Relaxed surfaces of Ti5N6 (Cmme)

Miller indices refer to the conventional cell with roughly a = 12.6 Å, b = 4.2 Å, c = 8.5 Å. A slab's termination, or an adsorbate's site, needn't be the most stable one. Unless it was free, the lattice is the bulk crystal's, which may come from another functional.

A (001) slab (24 N and 20 Ti atoms), relaxed in r2SCAN:
44
Lattice="4.1817 0 0 2.0908 6.2409 0 0 0 29.8076" pbc="T T F"
N 3.136 0 7.188
Ti 1.045 0 7.493
N 1.045 2.096 7.519
N 3.136 4.145 7.519
Ti 3.136 2.029 7.683
Ti 5.227 4.212 7.683
N 1.045 0 9.334
N 3.136 2.12 9.595
N 5.227 4.121 9.595
Ti 1.045 1.879 9.704
Ti 3.136 4.361 9.704
Ti 3.136 1.874 11.647
Ti 5.227 4.367 11.647
N 1.045 2.12 11.704
N 3.136 4.121 11.704
N 3.136 0 11.841
Ti 1.045 2.039 13.695
Ti 3.136 4.202 13.695
Ti 3.136 0 13.781
N 3.136 2.082 13.806
N 5.227 4.159 13.806
N 1.045 0 13.929
N 3.136 0 15.878
Ti 1.045 0 16.026
N 1.045 2.082 16.002
N 3.136 4.159 16.002
Ti 3.136 2.039 16.112
Ti 5.227 4.202 16.112
N 1.045 0 17.967
N 3.136 2.12 18.104
N 5.227 4.121 18.104
Ti 1.045 1.874 18.161
Ti 3.136 4.367 18.161
Ti 3.136 1.879 20.104
Ti 5.227 4.361 20.104
N 1.045 2.12 20.212
N 3.136 4.121 20.212
N 3.136 0 20.474
Ti 1.045 2.029 22.124
Ti 3.136 4.212 22.124
Ti 3.136 0 22.314
N 3.136 2.096 22.288
N 5.227 4.145 22.288
N 1.045 0 22.62

A (100) slab (24 N and 20 Ti atoms), relaxed in r2SCAN:
44
Lattice="4.1817 0 0 0 8.5249 0 0 0 25.1886" pbc="T T F"
N 3.136 1.071 7.283
N 1.045 7.453 7.283
N 1.045 3.159 7.401
N 3.136 5.366 7.401
Ti 3.136 3.055 7.529
Ti 1.045 5.47 7.529
Ti 1.045 0.993 7.612
Ti 3.136 7.532 7.612
N 1.045 1.191 9.446
N 3.136 3.267 9.448
N 1.045 5.257 9.448
N 3.136 7.334 9.446
Ti 1.045 3.116 9.502
Ti 3.136 5.409 9.502
Ti 1.045 0.962 11.364
Ti 3.136 7.563 11.364
Ti 3.136 3.031 11.542
Ti 1.045 5.494 11.542
N 3.136 1.051 11.594
N 1.045 3.157 11.556
N 3.136 5.368 11.556
N 1.045 7.474 11.594
N 1.045 1.051 13.594
Ti 1.045 3.031 13.647
N 3.136 3.157 13.632
N 1.045 5.368 13.632
Ti 3.136 5.494 13.647
N 3.136 7.474 13.594
Ti 3.136 0.962 13.825
Ti 1.045 7.563 13.825
N 3.136 1.191 15.743
Ti 3.136 3.116 15.686
N 1.045 3.267 15.741
N 3.136 5.257 15.741
Ti 1.045 5.409 15.686
N 1.045 7.334 15.743
Ti 3.136 0.993 17.577
Ti 1.045 7.532 17.577
Ti 1.045 3.055 17.66
Ti 3.136 5.47 17.66
N 3.136 3.159 17.787
N 1.045 5.366 17.787
N 1.045 1.071 17.905
N 3.136 7.453 17.905

A (010) slab (60 N and 50 Ti atoms), relaxed in r2SCAN:
110
Lattice="8.5249 0 0 0 12.4817 0 0 0 23.0633" pbc="T T F"
N 1.292 0 6.996
N 7.233 6.241 6.996
N 5.194 0 7.334
N 3.331 6.241 7.334
N 3.181 2.102 7.39
N 7.457 2.224 7.374
N 1.068 4.017 7.374
N 5.344 4.139 7.39
N 5.344 8.343 7.39
N 1.068 8.465 7.374
N 7.457 10.258 7.374
N 3.181 10.38 7.39
Ti 3.202 0 7.457
Ti 0.953 1.894 7.459
Ti 5.496 2.068 7.451
Ti 3.028 4.173 7.451
Ti 7.572 4.346 7.459
Ti 5.323 6.241 7.457
Ti 7.572 8.135 7.459
Ti 3.028 8.309 7.451
Ti 5.496 10.414 7.451
Ti 0.953 10.587 7.459
N 3.267 0 9.418
Ti 5.424 0 9.448
N 7.336 0 9.431
N 1.043 2.065 9.422
N 5.378 2.086 9.418
N 3.147 4.155 9.418
N 7.482 4.176 9.422
N 1.189 6.241 9.431
Ti 3.101 6.241 9.448
N 5.258 6.241 9.418
N 3.147 8.326 9.418
N 7.482 8.306 9.422
N 1.043 10.417 9.422
N 5.378 10.396 9.418
Ti 7.54 1.884 9.469
Ti 3.058 2.039 9.454
Ti 5.467 4.202 9.454
Ti 0.985 4.357 9.469
Ti 0.985 8.125 9.469
Ti 5.467 8.28 9.454
Ti 3.058 10.443 9.454
Ti 7.54 10.598 9.469
N 1.211 0 11.532
Ti 3.122 0 11.532
N 5.226 0 11.532
Ti 0.969 1.874 11.532
Ti 5.471 2.039 11.532
N 3.186 2.085 11.532
N 7.465 2.146 11.532
N 1.059 4.095 11.532
Ti 3.054 4.202 11.532
N 5.339 4.156 11.532
Ti 7.556 4.367 11.532
N 3.299 6.241 11.532
Ti 5.403 6.241 11.532
N 7.314 6.241 11.532
Ti 7.556 8.115 11.532
Ti 3.054 8.28 11.532
N 5.339 8.325 11.532
N 1.059 8.387 11.532
N 7.465 10.336 11.532
N 3.186 10.397 11.532
Ti 5.471 10.442 11.532
Ti 0.969 10.608 11.532
N 3.267 0 13.645
Ti 5.424 0 13.615
N 7.336 0 13.632
Ti 7.54 1.884 13.594
Ti 3.058 2.039 13.609
N 1.043 2.065 13.641
N 5.378 2.086 13.646
N 3.147 4.155 13.646
Ti 5.467 4.202 13.609
N 7.482 4.176 13.641
Ti 0.985 4.357 13.594
N 1.189 6.241 13.632
Ti 3.101 6.241 13.615
N 5.258 6.241 13.645
Ti 0.985 8.125 13.594
N 3.147 8.326 13.646
Ti 5.467 8.28 13.609
N 7.482 8.306 13.641
N 1.043 10.417 13.641
Ti 3.058 10.443 13.609
N 5.378 10.396 13.646
Ti 7.54 10.598 13.594
Ti 3.202 0 15.606
Ti 0.953 1.894 15.605
Ti 5.496 2.068 15.612
Ti 3.028 4.173 15.612
Ti 7.572 4.346 15.605
Ti 5.323 6.241 15.606
Ti 7.572 8.135 15.605
Ti 3.028 8.309 15.612
Ti 5.496 10.414 15.612
Ti 0.953 10.587 15.605
N 5.194 0 15.729
N 3.181 2.102 15.673
N 7.457 2.224 15.689
N 1.068 4.017 15.689
N 5.344 4.139 15.673
N 3.331 6.241 15.729
N 5.344 8.343 15.673
N 1.068 8.465 15.689
N 7.457 10.258 15.689
N 3.181 10.38 15.673
N 1.292 0 16.067
N 7.233 6.241 16.067

A (401) slab (48 N and 40 Ti atoms), relaxed in r2SCAN:
88
Lattice="4.1817 0 0 2.0908 18.1561 0 0 0 29.5762" pbc="T T F"
N 1.045 1.896 7.41
Ti 3.136 1.835 7.606
N 3.136 0.01 8.063
Ti 1.045 0.066 8.381
N 3.136 16.188 8.713
Ti 5.227 16.361 9.009
N 3.136 3.019 9.147
Ti 1.045 2.76 9.272
N 5.227 14.32 9.587
Ti 3.136 14.45 9.676
N 1.045 1.043 9.962
N 3.136 12.357 10.335
Ti 5.227 12.32 10.487
N 5.227 16.923 10.762
N 5.227 10.384 10.933
N 1.045 3.584 11.149
Ti 3.136 3.408 11.152
Ti 3.136 10.429 11.261
N 3.136 15.005 11.527
Ti 5.227 15.155 11.542
N 3.136 8.438 11.691
Ti 1.045 1.524 11.862
N 3.136 1.675 11.948
Ti 1.045 8.617 12.011
N 5.227 13.158 12.23
Ti 3.136 13.044 12.338
N 1.045 6.557 12.502
Ti 5.227 17.849 12.456
Ti 3.136 6.71 12.587
N 3.136 17.869 12.718
N 3.136 11.216 12.937
N 3.136 4.462 13.04
Ti 1.045 4.409 13.074
N 5.227 15.891 13.434
Ti 3.136 16.004 13.375
N 1.045 2.435 13.786
N 1.045 9.043 13.809
Ti 3.136 2.42 14.049
N 3.136 13.8 14.228
Ti 5.227 13.671 14.263
N 3.136 7.094 14.499
Ti 1.045 7.23 14.492
N 3.136 0.462 14.563
Ti 1.045 0.63 14.769
Ti 3.136 11.666 14.807
N 5.227 11.834 15.014
Ti 3.136 5.066 15.084
N 1.045 5.202 15.077
N 3.136 16.652 15.348
Ti 5.227 16.781 15.313
Ti 5.227 9.876 15.527
N 3.136 3.252 15.767
N 3.136 9.861 15.79
N 5.227 14.561 16.142
Ti 3.136 14.448 16.201
N 1.045 7.834 16.536
Ti 3.136 7.887 16.502
N 1.045 1.08 16.639
N 3.136 12.583 16.858
Ti 1.045 5.586 16.989
N 3.136 5.739 17.074
Ti 5.227 12.603 17.12
Ti 3.136 17.408 17.238
N 5.227 17.294 17.347
Ti 3.136 3.679 17.565
N 5.227 10.621 17.628
Ti 3.136 10.772 17.714
N 1.045 3.858 17.886
Ti 5.227 15.297 18.034
N 3.136 15.447 18.05
Ti 1.045 1.867 18.315
N 3.136 8.711 18.427
Ti 1.045 8.888 18.424
N 3.136 1.912 18.644
N 5.227 13.529 18.815
Ti 5.227 18.132 19.089
N 3.136 18.095 19.241
N 3.136 11.252 19.614
Ti 3.136 16.002 19.9
N 5.227 16.132 19.989
Ti 3.136 9.536 20.304
N 5.227 9.277 20.429
Ti 5.227 14.091 20.567
N 3.136 14.264 20.863
Ti 3.136 12.23 21.195
N 5.227 12.285 21.513
Ti 5.227 10.461 21.97
N 3.136 10.4 22.167

A (101) slab (36 N and 30 Ti atoms), relaxed in r2SCAN:
66
Lattice="4.1817 0 0 0 15.1152 0 0 0 29.3026" pbc="T T F"
N 1.045 0.087 7.543
Ti 3.136 0.138 7.742
N 3.136 1.941 8.42
Ti 1.045 1.805 8.665
N 3.136 13.992 9.137
Ti 1.045 14.169 9.346
N 1.045 3.459 9.851
Ti 3.136 3.306 9.981
N 1.045 0.724 10.177
N 1.045 12.791 10.81
N 3.136 5.12 10.92
Ti 3.136 13.119 11.009
Ti 1.045 5.065 11.104
Ti 1.045 2.037 11.572
N 3.136 2.309 11.608
N 1.045 7.046 11.716
Ti 3.136 6.861 11.982
N 3.136 14.523 12.188
N 3.136 11.721 12.541
Ti 1.045 11.893 12.541
N 1.045 3.962 12.673
Ti 3.136 4.108 12.892
N 3.136 8.579 13.085
Ti 3.136 1.009 13.208
Ti 1.045 8.445 13.168
N 1.045 1.172 13.388
N 3.136 5.875 13.54
Ti 3.136 13.414 13.813
N 1.045 13.32 13.871
N 1.045 10.353 14.165
Ti 3.136 10.374 14.208
N 3.136 2.837 14.469
Ti 1.045 2.993 14.483
Ti 3.136 7.314 14.819
N 1.045 7.47 14.833
Ti 1.045 15.049 15.095
N 3.136 15.069 15.138
N 3.136 12.103 15.431
Ti 1.045 12.008 15.49
N 1.045 4.432 15.762
N 3.136 9.135 15.914
Ti 3.136 1.862 16.135
Ti 1.045 9.298 16.095
N 1.045 1.729 16.218
Ti 1.045 6.199 16.41
N 3.136 6.345 16.63
Ti 3.136 13.529 16.762
N 1.045 13.701 16.762
N 1.045 10.899 17.114
Ti 1.045 3.446 17.32
N 3.136 3.261 17.587
N 1.045 7.998 17.695
Ti 3.136 8.27 17.731
Ti 3.136 5.242 18.199
Ti 1.045 12.303 18.294
N 1.045 5.187 18.382
N 3.136 12.631 18.493
N 3.136 9.583 19.126
Ti 1.045 7.001 19.321
N 3.136 6.848 19.452
Ti 3.136 11.254 19.957
N 1.045 11.43 20.165
Ti 3.136 8.502 20.637
N 1.045 8.367 20.883
Ti 1.045 10.169 21.561
N 3.136 10.22 21.759
